Relaxed surfaces of In4Ni6Rb (P-3m1)

Miller indices refer to the conventional cell with roughly a = 5.2 Å, c = 16.8 Å. A slab's termination, or an adsorbate's site, needn't be the most stable one. Unless it was free, the lattice is the bulk crystal's, which may come from another functional.

A (0001) slab (8 In, 12 Ni and 2 Rb atoms, net moment 3.3 μB), relaxed in r2SCAN+rVV10:
22
Lattice="5.2335 0 0 -2.6167 4.5323 0 0 0 30.633" pbc="T T F"
Rb 0 3.022 7.804
In 0 0 10.028
In 2.617 1.511 10.014
In 0 3.022 12.062
Ni 1.291 0.745 12.188
Ni 3.943 0.745 12.188
Ni 2.617 3.042 12.188
Ni 0 1.419 14.234
Ni -1.388 3.823 14.234
Ni 1.388 3.823 14.234
In 2.617 1.511 14.329
In 0 3.022 16.304
Ni 1.229 0.709 16.399
Ni 4.005 0.709 16.399
Ni 2.617 3.113 16.399
Ni 0 1.491 18.445
Ni -1.326 3.787 18.445
Ni 1.326 3.787 18.445
In 2.617 1.511 18.571
In 0 0 20.605
In 0 3.022 20.619
Rb 2.617 1.511 22.829

A (10-10) slab (24 In, 36 Ni and 6 Rb atoms, net moment 11.9 μB), relaxed in r2SCAN+rVV10:
66
Lattice="5.2335 0 0 0 16.8028 0 0 0 27.9862" pbc="T T F"
Rb 0 6.575 7.108
In 0 12.033 7.738
In 0 15.988 7.796
In 0 3.084 7.939
Ni 2.617 3.083 8.247
Ni 2.617 15.914 8.201
Ni 1.357 13.952 8.743
Ni 3.876 13.952 8.743
Ni 1.413 1.105 8.835
Ni 3.82 1.105 8.835
In 2.617 11.698 9.121
In 2.617 5.358 9.444
Ni 1.33 15.844 10.233
Ni 3.904 15.844 10.233
Ni 1.318 3.219 10.307
Ni 3.915 3.219 10.307
Rb 0 9.355 10.401
In 0 13.581 10.94
Ni 2.617 13.741 10.884
In 0 1.109 11.043
Ni 2.617 1.144 10.955
In 0 5.379 11.031
In 2.617 11.482 12.26
Rb 2.617 7.41 12.545
In 2.617 15.836 12.496
Ni 0 3.224 12.61
In 2.617 3.338 12.564
Ni 0 15.754 12.562
Ni 1.306 13.654 13.172
Ni 3.928 13.654 13.172
Ni 1.237 1.12 13.307
Ni 3.996 1.12 13.307
In 0 11.452 13.806
In 0 5.351 14.18
Ni 1.237 15.683 14.68
Ni 3.996 15.683 14.68
Ni 1.306 3.149 14.814
Ni 3.928 3.149 14.814
Ni 0 1.048 15.424
Rb 2.617 9.392 15.441
In 2.617 13.464 15.422
Ni 0 13.578 15.376
In 2.617 0.967 15.491
In 2.617 5.32 15.726
In 0 15.693 16.943
In 0 3.222 17.047
In 0 11.424 16.955
Ni 2.617 15.659 17.031
Ni 2.617 3.062 17.102
Rb 0 7.448 17.586
Ni 1.318 13.584 17.679
Ni 3.915 13.584 17.679
Ni 1.33 0.959 17.753
Ni 3.904 0.959 17.753
In 2.617 11.445 18.542
In 2.617 5.105 18.866
Ni 1.357 2.851 19.243
Ni 3.876 2.851 19.243
Ni 1.413 15.698 19.152
Ni 3.82 15.698 19.152
Ni 2.617 13.72 19.739
Ni 2.617 0.889 19.785
In 0 13.719 20.047
In 0 0.814 20.19
In 0 4.769 20.249
Rb 0 10.228 20.879

A (10-11) slab (24 In, 36 Ni and 6 Rb atoms, net moment 11.7 μB), relaxed in r2SCAN+rVV10 with the first 32 atoms held:
66
Lattice="5.2335 0 0 2.6167 17.4034 0 0 0 30.3314" pbc="T T F"
Ni 1.292 0.468 12.325
Ni 3.941 0.468 12.325
In 2.617 9.136 12.326
Ni 2.617 15.719 12.441
In 5.233 15.603 12.506
In 2.617 13.302 13.45
Ni 5.233 13.186 13.515
In 2.617 2.366 13.629
Ni 3.941 11.034 13.63
Ni 6.526 11.034 13.63
In 5.233 8.755 13.788
Ni 5.233 17.274 14.54
In 2.617 17.396 14.554
Rb 2.617 6.357 14.706
Ni 4.006 15.092 14.763
Ni 6.461 15.092 14.763
Rb 5.233 3.965 15.625
Ni 4.006 12.632 15.568
Ni 6.461 12.632 15.568
In 2.617 10.329 15.777
Ni 5.233 10.451 15.791
In 2.617 1.566 16.543
In 5.233 7.955 16.702
Ni 3.941 16.691 16.701
Ni 6.526 16.691 16.701
Ni 5.233 14.538 16.816
In 2.617 14.423 16.882
In 5.233 12.122 17.826
Ni 2.617 12.006 17.891
In 5.233 1.186 18.005
Ni 3.909 9.853 18.006
Ni 6.558 9.853 18.006
In 5.233 10.683 7.99
In 5.233 14.518 8.918
In 2.617 10.026 9.257
Ni 2.617 14.359 9.279
Ni 3.867 12.32 9.372
Ni 6.6 12.32 9.372
In 2.617 0.851 9.987
Rb 2.617 4.312 10.144
Rb 5.233 7.586 10.218
Ni 5.233 0.817 10.309
Ni 3.815 16.148 10.371
Ni 6.652 16.148 10.371
Ni 3.894 13.814 11.245
Ni 6.573 13.814 11.245
In 5.233 11.469 11.428
Ni 2.617 11.616 11.419
In 5.233 2.742 12.067
In 2.617 7.579 18.265
Ni 2.617 16.108 18.912
In 5.233 16.256 18.904
Ni 3.894 13.91 19.087
Ni 6.573 13.91 19.087
Ni 2.617 9.504 20.023
Ni 3.815 11.577 19.961
Ni 6.652 11.577 19.961
Rb 2.617 2.736 20.114
Rb 5.233 6.009 20.187
In 5.233 9.47 20.344
Ni 3.867 15.404 20.96
Ni 6.6 15.404 20.96
In 5.233 0.295 21.074
Ni 2.617 13.365 21.052
In 5.233 13.206 21.413
In 5.233 17.042 22.341

A (01-11) slab (24 In, 36 Ni and 6 Rb atoms, net moment 9.3 μB), relaxed in r2SCAN+rVV10 with the first 26 atoms held:
66
Lattice="5.2335 0 0 -2.6167 17.4034 0 0 0 29.263" pbc="T T F"
In 2.617 5.107 12.326
Ni 0 4.995 12.376
Ni 0 15.95 12.511
In 2.617 15.837 12.561
In 0 7.468 13.254
In 2.617 1.013 13.43
Ni 0 0.946 13.545
Rb 2.617 11.865 13.633
Ni 1.228 3.221 13.665
Ni 4.006 3.221 13.665
Ni 1.292 5.578 14.536
Ni 3.941 5.578 14.536
In 0 14.25 14.554
In 2.617 7.874 14.709
Ni -1.325 16.547 14.727
Ni 1.325 16.547 14.727
Ni 1.228 1.5 15.598
Ni 4.006 1.5 15.598
Rb 0 10.26 15.63
Ni 0 3.775 15.718
In 2.617 3.708 15.833
In 2.617 14.657 16.009
In 0 6.287 16.702
Ni 2.617 6.175 16.752
In 0 17.018 16.937
Ni 2.617 17.13 16.887
Rb 0 14.506 7.429
In 0 3.664 7.975
Ni 2.617 3.655 8.34
In 2.617 6.17 8.838
In 2.617 17.159 8.898
Ni 1.387 1.91 9.333
Ni 3.847 1.91 9.333
Ni 0 17.231 9.317
In 2.617 13.313 10.057
Ni 1.292 4.38 10.209
Ni 3.941 4.38 10.209
In 0 6.688 10.303
Ni -1.254 15.467 10.387
Ni 1.254 15.467 10.387
Rb 2.617 9.439 10.65
Ni 1.332 0.341 11.265
Ni 3.902 0.341 11.265
Ni 2.617 2.576 11.335
In 0 2.534 11.482
In 0 13.44 11.478
In 0 2.187 17.781
In 2.617 8.685 17.785
Ni 2.617 2.146 17.928
Ni 1.332 4.38 17.998
Ni 3.902 4.38 17.998
Rb 0 12.686 18.613
Ni 1.363 6.657 18.876
Ni 3.871 6.657 18.876
In 2.617 15.437 18.96
Ni 1.292 0.342 19.054
Ni 3.941 0.342 19.054
In 0 8.812 19.206
Ni 1.387 2.812 19.93
Ni 3.847 2.812 19.93
Ni 2.617 4.893 19.946
In 0 4.965 20.366
In 0 15.955 20.425
Ni 2.617 1.066 20.923
In 0 1.057 21.288
Rb 2.617 7.619 21.834

A (20-21) slab (40 In, 60 Ni and 10 Rb atoms, net moment 19.1 μB), relaxed in r2SCAN+rVV10 with the first 36 atoms held:
110
Lattice="5.2335 0 0 2.6167 33.9099 0 0 0 27.0496" pbc="T T F"
Ni 2.617 16.93 11.706
In 2.617 27.456 11.695
In 5.233 16.823 11.785
Ni 3.845 33.866 11.844
Ni 6.622 33.866 11.844
Rb 2.617 6.291 11.889
In 2.617 10.387 12.442
In 5.233 21.1 12.362
Rb 5.233 25.196 12.914
In 2.617 14.663 13.018
Ni 3.845 31.531 12.96
Ni 6.622 31.531 12.96
In 5.233 4.031 13.109
Ni 5.233 14.557 13.098
Ni 1.292 12.437 13.49
Ni 3.941 12.437 13.49
In 5.233 29.274 13.464
Ni 2.617 29.396 13.462
Ni 1.292 1.791 13.56
Ni 3.941 1.791 13.56
Ni 5.233 18.743 13.588
In 2.617 18.865 13.585
In 5.233 10.198 13.941
In 5.233 33.475 14.031
Ni 2.617 33.582 13.952
Ni 4.006 16.608 14.09
Ni 6.461 16.608 14.09
Rb 2.617 22.943 14.135
In 2.617 3.842 14.608
In 2.617 27.039 14.688
Rb 2.617 7.938 15.16
Ni 1.228 14.273 15.206
Ni 4.006 14.273 15.206
Ni 5.233 31.209 15.344
In 2.617 31.315 15.264
In 5.233 20.683 15.355
Rb 2.617 26.786 7.563
In 5.233 11.353 7.966
Rb 5.233 7.625 8.101
In 5.233 15.255 8.382
In 2.617 4.398 8.518
Ni 3.996 32.082 8.71
Ni 6.471 32.082 8.71
Ni 2.617 15.17 8.764
In 2.617 29.921 8.933
In 5.233 19.201 8.974
Ni 1.379 13.139 9.122
Ni 3.854 13.139 9.122
Rb 5.233 23.016 9.051
Ni 5.233 29.998 9.082
In 5.233 0.212 9.256
Ni 1.36 2.325 9.282
Ni 3.874 2.325 9.282
Ni 2.617 19.116 9.305
In 2.617 10.802 9.37
Ni 2.617 0.223 9.519
Ni 1.401 17.092 9.593
Ni 3.833 17.092 9.593
In 5.233 4.428 10.016
In 5.233 27.608 10.048
Ni 1.335 14.881 10.774
Ni 3.898 14.881 10.774
In 2.617 21.221 10.804
Ni 2.617 31.851 10.873
In 5.233 31.889 10.887
Ni 2.617 12.726 11.231
Ni 3.903 29.656 11.248
Ni 6.564 29.656 11.248
In 5.233 12.554 11.25
Ni 3.937 19.028 11.339
Ni 6.53 19.028 11.339
Ni 5.233 2.047 11.35
In 2.617 2.25 11.449
In 2.617 11.979 15.601
Ni 5.233 12.182 15.7
Ni 3.914 29.111 15.71
Ni 6.553 29.111 15.71
Ni 2.617 1.503 15.819
In 5.233 1.675 15.799
Ni 3.947 18.483 15.802
Ni 6.52 18.483 15.802
In 2.617 16.25 16.163
Ni 5.233 16.288 16.177
In 5.233 26.918 16.245
Ni 3.952 33.258 16.275
Ni 6.515 33.258 16.275
In 5.233 9.801 17.034
In 2.617 20.531 17.001
Ni 2.617 14.006 17.53
Ni 4.018 31.046 17.457
Ni 6.449 31.046 17.457
In 2.617 3.427 17.68
Ni 5.233 29.023 17.745
Ni 1.36 11.904 17.767
Ni 3.874 11.904 17.767
In 5.233 14.017 17.794
Ni 1.379 1.09 17.928
Ni 3.854 1.09 17.928
Ni 2.617 18.141 17.968
Rb 2.617 25.123 17.998
In 5.233 18.218 18.117
In 2.617 28.938 18.076
Ni 1.379 16.057 18.339
Ni 3.855 16.057 18.339
Ni 5.233 32.969 18.286
In 2.617 9.831 18.531
In 2.617 32.884 18.668
Rb 5.233 6.604 18.949
In 5.233 2.875 19.084
Rb 5.233 21.353 19.486

A (10-12) slab (24 In, 36 Ni and 6 Rb atoms, net moment 12 μB), relaxed in r2SCAN+rVV10 with the first 34 atoms held:
66
Lattice="5.2335 0 0 0 19.092 0 0 0 31.5728" pbc="T T F"
In 0 5.829 13.275
Rb 2.617 3.284 13.619
Ni 1.292 8.083 13.643
Ni 3.941 8.083 13.643
In 0 12.788 13.596
Ni 2.617 12.916 13.559
Ni 1.325 15.037 13.941
Ni 3.909 15.037 13.941
Rb 0 0.745 13.965
Ni 0 10.205 14.025
In 2.617 10.332 13.988
In 2.617 17.292 14.309
In 2.617 6.905 15.572
Ni 0 7.021 15.613
In 0 16.586 15.645
Ni 1.228 11.774 15.677
Ni 4.006 11.774 15.677
In 0 4.382 15.928
Ni 1.228 9.195 15.896
Ni 4.006 9.195 15.896
Ni 0 13.948 15.96
In 2.617 14.064 16.001
In 2.617 3.677 17.264
Ni 0 10.764 17.548
Rb 0 1.132 17.607
Ni 1.325 5.931 17.632
Ni 3.909 5.931 17.632
In 2.617 10.636 17.585
Ni 1.292 12.886 17.929
Ni 3.941 12.886 17.929
Ni 2.617 8.053 18.014
In 0 8.18 17.977
Rb 2.617 17.685 17.954
In 0 15.14 18.298
In 0 9.047 8.104
In 2.617 8.144 9.16
Rb 0 5.42 9.39
Ni 1.367 10.36 9.799
Ni 3.866 10.36 9.799
In 0 12.605 9.879
Ni 2.617 12.378 10.2
In 0 9.035 11.6
Ni 2.617 9.186 11.625
Ni 1.401 13.881 11.664
Ni 3.832 13.881 11.664
In 2.617 6.563 11.877
In 0 16.106 11.864
Ni 1.345 11.368 11.961
Ni 3.889 11.368 11.961
Ni 2.617 15.89 12.093
Ni 2.617 5.079 19.48
Ni 1.345 9.601 19.612
Ni 3.889 9.601 19.612
In 0 4.862 19.709
In 2.617 14.406 19.696
Ni 1.401 7.087 19.909
Ni 3.832 7.087 19.909
Ni 2.617 11.783 19.947
In 0 11.933 19.973
Ni 2.617 8.591 21.373
In 0 8.363 21.694
Ni 1.367 10.609 21.773
Ni 3.866 10.609 21.773
Rb 0 15.549 22.183
In 2.617 12.824 22.413
In 0 11.922 23.469

A (11-20) slab (32 In, 48 Ni and 8 Rb atoms, net moment 14.5 μB), relaxed in r2SCAN+rVV10 with the first 36 atoms held:
88
Lattice="9.0647 0 0 0 16.8028 0 0 0 26.3345" pbc="T T F"
In 3.022 0.988 11.859
Ni 7.647 1.083 11.859
Ni 1.492 3.131 11.859
In 6.043 3.252 11.859
In 0 5.29 11.859
In 3.022 5.303 11.859
Rb 6.043 7.367 11.859
Rb 3.022 9.436 11.859
In 0 11.513 11.859
In 6.043 11.5 11.859
In 3.022 13.551 11.859
Ni 7.573 13.672 11.859
Ni 1.418 15.72 11.859
In 6.043 15.815 11.859
Ni 0.709 1.083 13.087
Ni 8.356 15.72 13.087
Ni 5.241 1.083 13.248
Ni 3.786 3.131 13.183
Ni 8.319 3.131 13.151
Ni 0.746 13.672 13.151
Ni 5.278 13.672 13.183
Ni 3.823 15.72 13.248
In 7.554 0.988 14.476
Ni 3.115 1.083 14.476
Ni 6.024 3.131 14.476
In 1.511 3.252 14.476
In 4.532 5.29 14.476
In 7.554 5.303 14.476
Rb 1.511 7.367 14.476
Rb 7.554 9.436 14.476
In 1.511 11.5 14.476
In 4.532 11.513 14.476
In 7.554 13.551 14.476
Ni 3.04 13.672 14.476
Ni 5.95 15.72 14.476
In 1.511 15.815 14.476
Ni 5.19 0.998 8.249
Ni 3.875 15.804 8.249
Ni 3.863 2.942 8.269
Ni 5.202 13.861 8.269
Rb 1.74 7.08 8.475
Rb 7.325 9.723 8.475
In 7.664 0.995 9.11
In 7.706 5.033 9.066
In 1.359 11.769 9.066
In 1.401 15.808 9.11
In 1.447 3.142 9.168
In 4.683 5.197 9.166
In 4.382 11.605 9.166
In 7.618 13.661 9.168
Ni 3.024 1.014 9.301
Ni 6.056 3.028 9.312
Ni 3.009 13.774 9.312
Ni 6.04 15.789 9.301
Ni 5.267 1.062 10.539
Ni 3.798 15.741 10.539
Ni 0.708 1.04 10.618
Ni 3.768 3.126 10.589
Ni 8.354 3.072 10.601
Ni 0.71 13.731 10.601
Ni 5.296 13.677 10.589
Ni 8.357 15.763 10.618
Ni 5.24 1.04 15.716
Ni 3.822 3.072 15.734
Ni 8.301 3.126 15.746
Ni 0.764 13.677 15.746
Ni 5.243 13.731 15.734
Ni 3.825 15.763 15.716
Ni 0.735 1.062 15.796
Ni 8.33 15.741 15.796
Ni 7.557 1.014 17.033
Ni 1.523 3.028 17.023
Ni 7.541 13.774 17.023
Ni 1.508 15.789 17.033
In 3.132 0.995 17.224
In 5.979 3.142 17.167
In 0.15 5.197 17.168
In 8.914 11.605 17.168
In 3.086 13.661 17.167
In 5.933 15.808 17.224
In 3.174 5.033 17.268
In 5.891 11.769 17.268
Rb 6.272 7.08 17.86
Rb 2.793 9.723 17.86
Ni 0.658 0.998 18.085
Ni 8.395 2.942 18.065
Ni 0.67 13.861 18.065
Ni 8.407 15.804 18.085

A (20-23) slab (40 In, 60 Ni and 10 Rb atoms, net moment 20.8 μB), relaxed in r2SCAN+rVV10 with the first 64 atoms held:
110
Lattice="5.2335 0 0 2.6167 36.2521 0 0 0 31.082" pbc="T T F"
Rb 5.233 21.272 12.702
In 5.233 14.225 13.111
Ni 2.617 14.348 13.06
Ni 1.325 16.499 13.205
Ni 3.909 16.499 13.205
Ni 4.006 32.422 13.189
Ni 6.461 32.422 13.189
Ni 5.233 34.614 13.231
In 2.617 18.78 13.324
In 2.617 34.734 13.26
In 5.233 7.273 13.557
In 2.617 27.571 13.621
Ni 5.233 27.69 13.649
Ni 1.292 9.554 13.675
Ni 3.941 9.554 13.675
Ni 4.006 29.883 13.691
Ni 6.461 29.883 13.691
Ni 5.233 11.704 13.821
In 2.617 11.827 13.77
Rb 2.617 4.781 14.179
In 5.233 25.103 14.252
In 5.233 18.226 14.729
Rb 5.233 2.296 14.803
In 2.617 31.501 15.211
Ni 5.233 31.624 15.161
Ni 1.228 13.446 15.29
Ni 4.006 13.446 15.29
Ni 5.233 15.638 15.332
Ni 3.941 33.775 15.306
Ni 6.526 33.775 15.306
In 2.617 15.758 15.36
In 5.233 36.056 15.424
In 2.617 8.595 15.722
Ni 5.233 8.714 15.75
In 2.617 24.549 15.658
Ni 1.228 10.907 15.792
Ni 4.006 10.907 15.792
Ni 3.909 26.83 15.776
Ni 6.558 26.83 15.776
Ni 2.617 28.981 15.921
In 5.233 29.103 15.871
Rb 5.233 22.057 16.279
In 5.233 6.127 16.353
In 2.617 35.502 16.83
Rb 2.617 19.572 16.903
In 2.617 12.525 17.312
Ni 5.233 12.648 17.261
Ni 1.292 14.799 17.407
Ni 3.941 14.799 17.407
Ni 3.845 30.722 17.391
Ni 6.622 30.722 17.391
Ni 2.617 32.914 17.433
In 5.233 17.08 17.525
In 5.233 33.034 17.461
In 2.617 5.573 17.758
In 5.233 25.871 17.822
Ni 1.325 7.854 17.877
Ni 3.909 7.854 17.877
Ni 2.617 25.991 17.851
Ni 3.845 28.183 17.893
Ni 6.622 28.183 17.893
Ni 2.617 10.005 18.022
In 5.233 10.127 17.971
Rb 5.233 3.081 18.38
In 5.233 9.899 8.064
In 2.617 9.118 9.215
In 5.233 13.63 9.435
Ni 1.368 11.39 9.605
Ni 3.866 11.39 9.605
Rb 5.233 6.429 9.735
Ni 2.617 13.439 9.78
In 2.617 27.363 10.016
In 5.233 17.322 11.022
Ni 1.402 15.094 11.068
Ni 3.832 15.094 11.068
In 5.233 26.473 11.24
Ni 2.617 17.137 11.278
In 5.233 10.272 11.539
Ni 2.617 10.426 11.55
In 2.617 30.956 11.546
Ni 1.344 12.631 11.642
Ni 3.889 12.631 11.642
Rb 2.617 24.067 11.709
Ni 3.988 28.702 11.666
Ni 6.479 28.702 11.666
Ni 5.233 30.78 11.869
In 2.617 7.846 12.088
In 2.617 16.506 18.994
Ni 2.617 29.825 19.213
Rb 2.617 0.285 19.373
Ni 1.344 11.722 19.44
Ni 3.889 11.722 19.44
Ni 3.862 31.903 19.416
Ni 6.605 31.903 19.416
Ni 2.617 13.927 19.532
In 5.233 14.08 19.542
In 5.233 29.649 19.536
Ni 2.617 7.216 19.804
In 2.617 34.132 19.842
Ni 1.402 9.259 20.014
Ni 3.832 9.259 20.014
In 5.233 7.03 20.06
In 5.233 33.241 21.066
Ni 2.617 10.914 21.302
Rb 5.233 17.923 21.346
Ni 1.368 12.963 21.477
Ni 3.866 12.963 21.477
In 5.233 10.723 21.647
In 2.617 15.235 21.867
In 5.233 14.454 23.018

A (11-22) slab (40 In, 60 Ni and 10 Rb atoms, net moment 16.9 μB), relaxed in r2SCAN+rVV10 with the first 54 atoms held:
110
Lattice="9.0647 0 0 0 17.599 0 0 0 30.2747" pbc="T T F"
Ni 3.786 1.039 12.336
Ni 8.319 1.049 12.305
Rb 6.043 5.477 12.331
Ni 5.95 14.231 12.317
In 1.511 14.321 12.345
Rb 3.022 7.453 12.947
Ni 5.278 11.891 12.942
In 7.554 16.208 12.933
Ni 0.746 11.881 12.973
Ni 3.115 16.298 12.961
Ni 3.823 13.866 13.489
Ni 6.024 0.655 13.57
In 1.511 0.77 13.606
In 0 9.436 13.564
In 6.043 9.423 13.56
Ni 8.356 13.818 13.643
Ni 5.241 15.933 14.133
In 4.532 2.716 14.212
In 7.554 2.729 14.216
In 3.022 11.381 14.17
Ni 7.573 11.497 14.206
Ni 0.709 15.885 14.287
Ni 3.786 0.27 14.804
Ni 8.319 0.261 14.835
Rb 1.511 4.699 14.83
Ni 1.418 13.453 14.815
In 6.043 13.543 14.844
Rb 7.554 6.675 15.445
Ni 0.746 11.113 15.44
In 3.022 15.43 15.431
Ni 5.278 11.103 15.471
Ni 7.647 15.52 15.459
Ni 8.356 13.088 15.988
In 1.511 8.645 16.059
In 4.532 8.658 16.063
Ni 3.823 13.04 16.141
Ni 1.492 17.476 16.068
In 6.043 17.591 16.104
Ni 0.709 15.155 16.632
In 0 1.938 16.71
In 3.022 1.951 16.714
In 7.554 10.603 16.669
Ni 3.04 10.719 16.705
Ni 5.241 15.107 16.785
Rb 6.043 3.921 17.328
Ni 5.95 12.675 17.314
In 1.511 12.765 17.342
Ni 3.786 17.082 17.333
Ni 8.319 17.091 17.302
Rb 3.022 5.897 17.943
Ni 5.278 10.335 17.938
In 7.554 14.651 17.929
Ni 0.746 10.325 17.969
Ni 3.115 14.742 17.958
Rb 2.971 9.548 7.518
Ni 0.685 13.603 8.331
In 8.965 11.186 8.469
In 5.959 11.38 8.504
Ni 8.401 15.441 8.904
In 3.083 13.124 9.141
Ni 7.573 13.186 9.327
Ni 0.652 17.338 9.493
In 5.929 15.165 9.731
Ni 1.51 15.109 9.909
Ni 8.35 1.573 10.037
Rb 7.708 8.133 10.077
In 3.119 17.087 10.331
Ni 0.75 12.693 10.489
Ni 5.23 12.742 10.543
Ni 7.545 17.026 10.509
In 5.963 1.506 11.021
In 1.496 10.23 11.019
In 4.529 10.243 11.018
Ni 1.467 1.377 11.106
Ni 8.329 14.662 11.069
Ni 3.82 14.679 11.156
In 3.059 3.369 11.532
In 0.01 3.517 11.534
In 7.543 12.13 11.687
Ni 3.03 12.296 11.705
Ni 0.737 16.687 11.693
Ni 5.233 16.655 11.779
Ni 3.832 12.317 18.495
Ni 8.328 12.286 18.582
Ni 6.034 16.677 18.57
In 1.522 16.843 18.588
In 9.055 7.857 18.741
In 6.006 8.004 18.742
Ni 5.245 14.294 19.119
Ni 7.598 9.997 19.169
Ni 0.736 14.311 19.206
In 4.536 1.131 19.257
In 7.569 1.143 19.256
In 3.102 9.868 19.253
Ni 3.834 16.231 19.732
Ni 1.52 11.946 19.765
Ni 8.315 16.28 19.785
In 5.945 11.886 19.944
Rb 1.357 3.24 20.198
Ni 0.715 9.8 20.237
Ni 7.555 13.864 20.365
In 3.135 13.808 20.544
Ni 8.413 11.635 20.782
Ni 1.492 15.787 20.948
In 5.982 15.849 21.133
Ni 0.664 13.532 21.371
In 0.099 0.188 21.806
In 3.106 17.592 21.771
Ni 8.38 15.37 21.943
Rb 6.094 1.826 22.757
